Relaxed structures: R-3m SnSb2Te4(0001) on Fd-3m Si(111)

3 cells of SnSb2Te4(0001) on 4 of Si(111), with [1-100] along [10-1]; the film is strained by +2.3% and +2.3% in the plane and −3.1% along its normal. The learned potential PET-MAD placed the film on the substrate, for up to three pairs of terminations. DFT then relaxed up to 6 Å on each side of the interface, with the rest of the substrate held and the rest of the film rigid, and the same atoms of each slab alone.

The interface (4 H, 12 Sb, 64 Si, 6 Sn and 24 Te atoms), relaxed in r2SCAN+rVV10:
110
Lattice="7.6806 0 0 -3.8403 6.6516 0 0 0 64.8" pbc="T T F"
H 0.012 0.006 6.842
H 3.852 0.006 6.842
H -1.909 3.332 6.842
H 1.932 3.332 6.842
Si 0.009 0.004 8.335
Si 3.849 0.004 8.335
Si -1.912 3.33 8.335
Si 1.929 3.33 8.335
Si 1.928 1.111 9.092
Si 5.768 1.111 9.092
Si 0.008 4.437 9.092
Si 3.848 4.437 9.092
Si 1.929 1.112 11.441
Si 5.77 1.112 11.441
Si 0.009 4.438 11.441
Si 3.85 4.438 11.441
Si 0.01 2.22 12.22
Si 3.85 2.22 12.22
Si -1.911 5.546 12.22
Si 1.93 5.546 12.22
Si 0 2.217 14.567
Si 3.84 2.217 14.567
Si -1.92 5.543 14.567
Si 1.92 5.543 14.567
Si 0 0 15.351
Si 3.84 0 15.351
Si -1.92 3.326 15.351
Si 1.92 3.326 15.351
Si 0 0 17.703
Si 3.84 0 17.703
Si -1.92 3.326 17.703
Si 1.92 3.326 17.703
Si 1.92 1.109 18.486
Si 5.76 1.109 18.486
Si 0 4.434 18.486
Si 3.84 4.434 18.486
Si 1.92 1.109 20.838
Si 5.76 1.109 20.838
Si 0 4.434 20.838
Si 3.84 4.434 20.838
Si 0 2.217 21.622
Si 3.84 2.217 21.622
Si -1.92 5.543 21.622
Si 1.92 5.543 21.622
Si 0 2.217 23.974
Si 3.84 2.217 23.974
Si -1.92 5.543 23.974
Si 1.92 5.543 23.974
Si 0 0 24.758
Si 3.84 0 24.758
Si -1.92 3.326 24.758
Si 1.92 3.326 24.758
Si 3.818 0.027 27.114
Si -1.89 3.326 27.114
Si 1.916 3.323 27.108
Si 3.821 6.619 27.114
Si 1.87 1.111 27.895
Si 5.756 1.107 27.904
Si 3.853 4.389 27.895
Si 0.024 4.47 27.895
Si 1.852 1.014 30.249
Si 3.941 4.42 30.249
Si -0.055 4.527 30.248
Si 5.754 1.103 30.279
Si 3.766 2.159 30.955
Si -0.019 2.296 30.953
Si 1.991 5.505 30.953
Si -1.928 5.538 31.276
Te 3.287 1.241 33.43
Te -0.586 3.183 33.428
Te 3.035 5.564 33.428
Sb 0.598 1.154 35.158
Sb 4.463 3.295 35.16
Sb 0.681 5.558 35.158
Te 5.758 1.121 36.927
Te 1.916 3.344 37.006
Te -1.926 5.552 37.146
Sn 3.193 1.121 38.881
Sn -0.647 3.338 38.881
Sn 3.193 5.556 38.881
Te 0.635 1.119 40.709
Te 4.475 3.336 40.709
Te 0.635 5.554 40.709
Sb 5.749 1.118 42.635
Sb 1.909 3.336 42.635
Sb -1.931 5.553 42.635
Te 3.194 1.118 44.235
Te -0.647 3.336 44.235
Te 3.194 5.553 44.235
Te 0.637 1.118 47.184
Te 4.478 3.336 47.184
Te 0.637 5.553 47.184
Sb 5.754 1.125 48.79
Sb 1.914 3.342 48.79
Sb -1.926 5.559 48.79
Te 3.196 1.119 50.717
Te -0.645 3.336 50.717
Te 3.196 5.553 50.717
Sn 0.633 1.121 52.546
Sn 4.473 3.338 52.546
Sn 0.633 5.556 52.546
Te 5.753 1.121 54.367
Te 1.913 3.338 54.367
Te -1.927 5.555 54.367
Sb 3.19 1.123 56.312
Sb -0.65 3.341 56.312
Sb 3.19 5.558 56.312
Te 0.631 1.118 57.923
Te 4.472 3.335 57.923
Te 0.631 5.553 57.923

The strained slab of R-3m SnSb2Te4(0001) alone (12 Sb, 6 Sn and 24 Te atoms), relaxed in r2SCAN+rVV10:
42
Lattice="7.6806 0 0 -3.8403 6.6516 0 0 0 38.4" pbc="T T F"
Te 3.191 1.107 6.976
Te -0.649 3.324 6.976
Te 3.191 5.541 6.976
Sb 0.63 1.109 8.582
Sb 4.47 3.326 8.582
Sb 0.63 5.543 8.582
Te 5.75 1.105 10.519
Te 1.91 3.323 10.519
Te -1.93 5.54 10.519
Sn 3.187 1.106 12.367
Sn -0.653 3.323 12.367
Sn 3.187 5.54 12.367
Te 0.629 1.104 14.195
Te 4.469 3.321 14.195
Te 0.629 5.538 14.195
Sb 5.743 1.103 16.121
Sb 1.903 3.32 16.121
Sb -1.937 5.537 16.121
Te 3.188 1.103 17.721
Te -0.653 3.32 17.721
Te 3.188 5.537 17.721
Te 0.631 1.103 20.67
Te 4.472 3.32 20.67
Te 0.631 5.537 20.67
Sb 5.748 1.109 22.276
Sb 1.908 3.326 22.276
Sb -1.932 5.543 22.276
Te 3.19 1.104 24.203
Te -0.651 3.321 24.203
Te 3.19 5.538 24.203
Sn 0.627 1.106 26.032
Sn 4.467 3.323 26.032
Sn 0.627 5.54 26.032
Te 5.747 1.105 27.853
Te 1.907 3.322 27.853
Te -1.934 5.539 27.853
Sb 3.184 1.108 29.797
Sb -0.657 3.325 29.797
Sb 3.184 5.542 29.797
Te 0.625 1.103 31.409
Te 4.466 3.32 31.409
Te 0.625 5.537 31.409
